Relaxed crystal structures

PbZrO3 (Pnma), relaxed in r2SCAN+rVV10:
{"group": "Pnma", "cell": {"a": 5.834, "b": 8.233, "c": 5.83}, "sites": [["Pb", "4c", 0.0144, 0.25, 0.493], ["Zr", "4a", 0, 0, 0], ["O", "4c", 0.4914, 0.25, 0.5711], ["O", "8d", 0.2166, 0.538, 0.7163]]}

RaZrS3 (I4/mcm), relaxed in r2SCAN+rVV10:
{"group": "I4/mcm", "cell": {"a": 7.071, "c": 10.195}, "sites": [["Ra", "4b", 0, 0.5, 0.25], ["Zr", "4c", 0, 0, 0], ["S", "4a", 0, 0, 0.25], ["S", "8h", 0.2116, 0.7116, 0]]}

ZrNHCl2 (Pnma), relaxed in r2SCAN+rVV10:
{"group": "Pnma", "cell": {"a": 6.814, "b": 8.15, "c": 6.778}, "sites": [["H", "4c", 0.4213, 0.25, 0.7144], ["Zr", "4a", 0, 0, 0], ["N", "4c", 0.4809, 0.25, 0.5746], ["Cl", "8d", 0.173, 0.5516, 0.6693]]}

ZrSnO3 (Pnma), relaxed in r2SCAN+rVV10:
{"group": "Pnma", "cell": {"a": 5.837, "b": 8.287, "c": 5.909}, "sites": [["Sn", "4c", 0.9264, 0.25, 0.4638], ["Zr", "4a", 0, 0, 0], ["O", "4c", 0.5433, 0.25, 0.5419], ["O", "8d", 0.2179, 0.5401, 0.7205]]}

BaZrO3 (Imma), relaxed in r2SCAN+rVV10:
{"group": "Imma", "cell": {"a": 5.929, "b": 8.382, "c": 5.932}, "sites": [["Ba", "4e", 0, 0.25, 0.5001], ["Zr", "4a", 0, 0, 0], ["O", "4e", 0, 0.25, 0.016], ["O", "8g", 0.25, 0.508, 0.25]]}

LaZrO2N (Pnma), relaxed in r2SCAN+rVV10:
{"group": "Pnma", "cell": {"a": 5.755, "b": 8.483, "c": 5.724}, "sites": [["La", "4c", 0.0307, 0.25, 0.5105], ["Zr", "4a", 0, 0, 0], ["N", "4c", 0.4754, 0.25, 0.5721], ["O", "8d", 0.1821, 0.5319, 0.6818]]}

AcZrO2N (Pnma), relaxed in r2SCAN+rVV10:
{"group": "Pnma", "cell": {"a": 5.792, "b": 8.671, "c": 5.796}, "sites": [["Ac", "4c", 0.0147, 0.25, 0.5056], ["Zr", "4a", 0, 0, 0], ["N", "4c", 0.4909, 0.25, 0.538], ["O", "8d", 0.1848, 0.5159, 0.6849]]}
